Relaxed surfaces of B4Pt19Ag6Au5 (Pm)

Miller indices refer to the conventional cell with roughly a = 4.9 Å, b = 8.5 Å, c = 12.4 Å, beta = 90.4°. A slab's termination, or an adsorbate's site, needn't be the most stable one. Unless it was free, the lattice is the bulk crystal's, which may come from another functional.

A (001) slab (6 Ag, 5 Au, 4 B and 19 Pt atoms), relaxed in RPBE with the first 16 atoms held:
34
Lattice="4.9484 0 0 0 8.5818 0 0 0 24.569" pbc="T T F"
Ag 0.792 1.404 5.88
Ag 3.265 2.841 5.902
Ag 3.265 5.741 5.902
Ag 0.792 7.178 5.88
Au 0.803 4.291 5.996
Pt 3.283 0 6.104
Pt 1.602 0 8.402
Pt 4.056 1.415 8.418
Pt 1.579 2.86 8.415
Pt 4.047 4.291 8.409
Pt 1.579 5.722 8.415
Pt 4.056 7.167 8.418
B 2.394 1.436 9.848
B 4.864 2.854 9.845
B 4.864 5.728 9.845
B 2.394 7.146 9.848
Pt 1.556 0 11.267
Pt 4.035 1.428 11.277
Pt 1.561 2.866 11.28
Pt 4.039 4.291 11.269
Pt 1.561 5.716 11.28
Pt 4.035 7.154 11.277
Pt 3.223 0 13.668
Pt 0.751 1.43 13.671
Pt 3.227 2.862 13.672
Pt 0.75 4.291 13.674
Pt 3.227 5.72 13.672
Pt 0.751 7.151 13.671
Au 2.404 1.429 16.086
Au 4.879 2.861 16.091
Au 4.879 5.721 16.091
Au 2.404 7.153 16.086
Ag 4.876 0 16.15
Ag 2.402 4.291 16.155

A (001) slab with C added as an adsorbate (12 Ag, 10 Au, 8 B, 1 C and 38 Pt atoms), relaxed in RPBE with the first 36 atoms held:
69
Lattice="-9.8969 0 0 -4.9484 -8.5818 0 0 0 24.569" pbc="T T F"
Ag -7.495 -4.291 5.913
Ag -2.546 -4.291 5.913
Ag -5.021 0 5.915
Ag -0.073 0 5.915
Au -12.442 -7.153 5.976
Au -7.493 -7.153 5.976
Au -9.967 -5.72 5.971
Au -5.019 -5.72 5.971
Au -9.967 -2.861 5.971
Au -5.019 -2.861 5.971
Au -7.493 -1.429 5.976
Au -2.545 -1.429 5.976
Pt -9.146 -7.151 8.394
Pt -4.198 -7.151 8.394
Pt -11.618 -5.721 8.392
Pt -6.67 -5.721 8.392
Pt -9.146 -4.291 8.391
Pt -4.197 -4.291 8.391
Pt -6.67 -2.86 8.392
Pt -1.721 -2.86 8.392
Pt -9.146 -1.43 8.394
Pt -4.198 -1.43 8.394
Pt -6.672 0 8.399
Pt -1.724 0 8.399
Pt -10.804 -7.148 10.795
Pt -5.856 -7.148 10.795
Pt -8.33 -5.721 10.786
Pt -3.382 -5.721 10.786
Pt -10.801 -4.291 10.787
Pt -5.853 -4.291 10.787
Pt -8.33 -2.861 10.786
Pt -3.382 -2.861 10.786
Pt -5.856 -1.434 10.795
Pt -0.907 -1.434 10.795
Pt -8.332 0 10.793
Pt -3.383 0 10.793
B -12.466 -7.158 12.225
B -7.51 -7.147 12.218
B -9.971 -5.723 12.224
B -5.024 -5.72 12.226
B -9.972 -2.862 12.226
B -5.023 -2.859 12.224
B -7.518 -1.423 12.225
B -2.562 -1.434 12.218
Pt -10.802 -7.181 13.649
Pt -5.844 -7.164 13.641
Pt -5.854 -1.401 13.649
Pt -0.896 -1.417 13.641
Pt -8.319 -5.735 13.663
Pt -3.367 -5.72 13.652
Pt -10.794 -4.3 13.652
Pt -5.845 -4.282 13.652
Pt -8.316 -2.862 13.652
Pt -3.37 -2.847 13.663
Pt -8.338 0 13.679
Pt -3.359 0 13.664
Pt -1.613 0 15.948
Pt -6.655 0 16.029
Ag -11.554 -5.714 16.149
Au -9.059 -4.288 16.072
Au -4.111 -4.294 16.072
Ag -6.606 -2.868 16.149
Ag -4.147 -7.166 16.188
Ag -9.012 -7.14 16.234
Ag -6.584 -5.729 16.153
Ag -11.533 -2.852 16.153
Ag -9.095 -1.416 16.188
Ag -4.064 -1.441 16.234
C -5.35 0 17.278

A (001) slab with C added as an adsorbate (12 Ag, 10 Au, 8 B, 1 C and 38 Pt atoms), relaxed in RPBE with the first 36 atoms held:
69
Lattice="-9.8969 0 0 -4.9484 -8.5818 0 0 0 24.569" pbc="T T F"
Ag -7.495 -4.291 5.913
Ag -2.546 -4.291 5.913
Ag -5.021 0 5.915
Ag -0.073 0 5.915
Au -12.442 -7.153 5.976
Au -7.493 -7.153 5.976
Au -9.967 -5.72 5.971
Au -5.019 -5.72 5.971
Au -9.967 -2.861 5.971
Au -5.019 -2.861 5.971
Au -7.493 -1.429 5.976
Au -2.545 -1.429 5.976
Pt -9.146 -7.151 8.394
Pt -4.198 -7.151 8.394
Pt -11.618 -5.721 8.392
Pt -6.67 -5.721 8.392
Pt -9.146 -4.291 8.391
Pt -4.197 -4.291 8.391
Pt -6.67 -2.86 8.392
Pt -1.721 -2.86 8.392
Pt -9.146 -1.43 8.394
Pt -4.198 -1.43 8.394
Pt -6.672 0 8.399
Pt -1.724 0 8.399
Pt -10.804 -7.148 10.795
Pt -5.856 -7.148 10.795
Pt -8.33 -5.721 10.786
Pt -3.382 -5.721 10.786
Pt -10.801 -4.291 10.787
Pt -5.853 -4.291 10.787
Pt -8.33 -2.861 10.786
Pt -3.382 -2.861 10.786
Pt -5.856 -1.434 10.795
Pt -0.907 -1.434 10.795
Pt -8.332 0 10.793
Pt -3.383 0 10.793
B -7.504 -7.154 12.227
B -12.46 -7.138 12.218
B -9.967 -5.719 12.23
B -5.023 -5.718 12.232
B -9.98 -2.868 12.219
B -5.027 -2.864 12.229
B -7.508 -1.429 12.218
B -2.562 -1.433 12.219
Pt -10.786 -7.171 13.632
Pt -8.33 -2.851 13.643
Pt -5.848 -1.418 13.643
Pt -13.258 -8.57 13.662
Pt -5.842 -7.161 13.65
Pt -8.306 -5.727 13.661
Pt -3.37 -5.723 13.663
Pt -10.802 -4.286 13.652
Pt -5.857 -4.294 13.666
Pt -3.371 -2.86 13.655
Pt -0.903 -1.396 13.654
Pt -3.361 -0.012 13.679
Pt -11.582 -8.568 15.946
Pt -1.774 -0.078 16.011
Ag -11.563 -5.722 16.146
Au -9.09 -4.287 16.058
Au -4.152 -4.268 16.065
Ag -9.151 -7.166 16.173
Ag -1.695 -2.875 16.161
Ag -6.659 -2.826 16.152
Ag -9.107 -1.406 16.162
Ag -4.221 -1.426 16.199
Ag -13.976 -7.126 16.279
Ag -6.627 -5.691 16.262
C -5.955 -7.601 17.24

A (001) slab with CH3 added as an adsorbate (12 Ag, 10 Au, 8 B, 1 C, 3 H and 38 Pt atoms), relaxed in RPBE with the first 36 atoms held:
72
Lattice="-9.8969 0 0 -4.9484 -8.5818 0 0 0 24.569" pbc="T T F"
Ag -7.495 -4.291 5.913
Ag -2.546 -4.291 5.913
Ag -5.021 0 5.915
Ag -0.073 0 5.915
Au -12.442 -7.153 5.976
Au -7.493 -7.153 5.976
Au -9.967 -5.72 5.971
Au -5.019 -5.72 5.971
Au -9.967 -2.861 5.971
Au -5.019 -2.861 5.971
Au -7.493 -1.429 5.976
Au -2.545 -1.429 5.976
Pt -9.146 -7.151 8.394
Pt -4.198 -7.151 8.394
Pt -11.618 -5.721 8.392
Pt -6.67 -5.721 8.392
Pt -9.146 -4.291 8.391
Pt -4.197 -4.291 8.391
Pt -6.67 -2.86 8.392
Pt -1.721 -2.86 8.392
Pt -9.146 -1.43 8.394
Pt -4.198 -1.43 8.394
Pt -6.672 0 8.399
Pt -1.724 0 8.399
Pt -10.804 -7.148 10.795
Pt -5.856 -7.148 10.795
Pt -8.33 -5.721 10.786
Pt -3.382 -5.721 10.786
Pt -10.801 -4.291 10.787
Pt -5.853 -4.291 10.787
Pt -8.33 -2.861 10.786
Pt -3.382 -2.861 10.786
Pt -5.856 -1.434 10.795
Pt -0.907 -1.434 10.795
Pt -8.332 0 10.793
Pt -3.383 0 10.793
B -7.494 -7.171 12.236
B -12.455 -7.144 12.215
B -9.977 -5.72 12.224
B -5.042 -5.733 12.225
B -5.029 -2.861 12.224
B -9.99 -2.849 12.225
B -7.506 -1.437 12.215
B -2.546 -1.41 12.236
Pt -10.789 -7.171 13.64
Pt -3.386 -5.725 13.644
Pt -10.813 -4.286 13.648
Pt -5.865 -4.296 13.648
Pt -8.334 -2.857 13.644
Pt -5.841 -1.411 13.64
Pt -5.845 -7.172 13.69
Pt -8.321 -5.736 13.65
Pt -3.373 -2.845 13.65
Pt -0.897 -1.41 13.69
Pt -8.308 0 13.653
Pt -3.324 0 13.721
Pt -6.649 0 15.955
Ag -4.185 -7.176 16.146
Ag -11.619 -5.742 16.149
Ag -6.674 -5.729 16.137
Au -9.135 -4.289 16.065
Au -4.187 -4.293 16.065
Ag -1.726 -2.853 16.137
Ag -6.671 -2.84 16.149
Ag -9.133 -1.405 16.146
Ag -9.159 -7.167 16.176
Ag -4.21 -1.415 16.176
Pt -1.742 0 16.229
C -1.596 0 18.322
H -6.012 -7.69 18.679
H -1.064 -0.892 18.679
H -2.611 0 18.74

A (001) slab with CH3 added as an adsorbate (12 Ag, 10 Au, 8 B, 1 C, 3 H and 38 Pt atoms), relaxed in RPBE with the first 32 atoms held:
72
Lattice="-9.8969 0 0 -4.9484 -8.5818 0 0 0 24.569" pbc="T T F"
Ag -9.105 -7.178 5.88
Ag -4.157 -7.178 5.88
Ag -11.58 -5.741 5.902
Ag -6.632 -5.741 5.902
Ag -6.632 -2.841 5.902
Ag -1.683 -2.841 5.902
Ag -9.105 -1.404 5.88
Ag -4.157 -1.404 5.88
Au -9.094 -4.291 5.996
Au -4.145 -4.291 5.996
Pt -6.614 0 6.104
Pt -1.666 0 6.104
Pt -10.789 -7.167 8.418
Pt -5.841 -7.167 8.418
Pt -8.318 -5.722 8.415
Pt -3.37 -5.722 8.415
Pt -10.798 -4.291 8.409
Pt -5.849 -4.291 8.409
Pt -8.318 -2.86 8.415
Pt -3.37 -2.86 8.415
Pt -5.841 -1.415 8.418
Pt -0.893 -1.415 8.418
Pt -8.295 0 8.402
Pt -3.346 0 8.402
B -12.452 -7.146 9.848
B -7.503 -7.146 9.848
B -9.981 -5.728 9.845
B -5.033 -5.728 9.845
B -9.981 -2.854 9.845
B -5.033 -2.854 9.845
B -7.503 -1.436 9.848
B -2.555 -1.436 9.848
Pt -8.336 -8.58 11.273
Pt -10.81 -7.15 11.281
Pt -5.852 -7.15 11.277
Pt -8.334 -5.718 11.285
Pt -3.383 -5.715 11.284
Pt -10.797 -4.289 11.276
Pt -5.846 -4.294 11.272
Pt -8.334 -2.865 11.285
Pt -3.386 -2.859 11.283
Pt -5.865 -1.432 11.278
Pt -0.917 -1.424 11.278
Pt -8.336 -0.007 11.271
Pt -11.618 -8.579 13.667
Pt -9.161 -7.136 13.703
Pt -4.202 -7.147 13.665
Pt -11.597 -5.714 13.704
Pt -6.674 -5.72 13.668
Pt -9.151 -4.314 13.708
Pt -4.195 -4.298 13.671
Pt -6.677 -2.86 13.667
Pt -1.72 -2.866 13.668
Pt -9.141 -1.43 13.665
Pt -4.194 -1.425 13.667
Pt -1.726 -0.006 13.664
Au -12.459 -7.167 16.051
Au -7.465 -7.164 16.051
Au -5.012 -5.718 16.102
Ag -7.478 -4.287 16.118
Ag -2.552 -4.282 16.12
Au -5.014 -2.861 16.09
Au -9.965 -2.835 16.055
Au -7.488 -1.433 16.098
Au -2.544 -1.428 16.098
Ag -5.019 -0.013 16.12
Ag -0.068 0 16.161
Au -9.966 -5.721 16.313
C -9.963 -5.732 18.443
H -9.479 -6.655 18.778
H -11.002 -5.691 18.783
H -9.406 -4.854 18.784
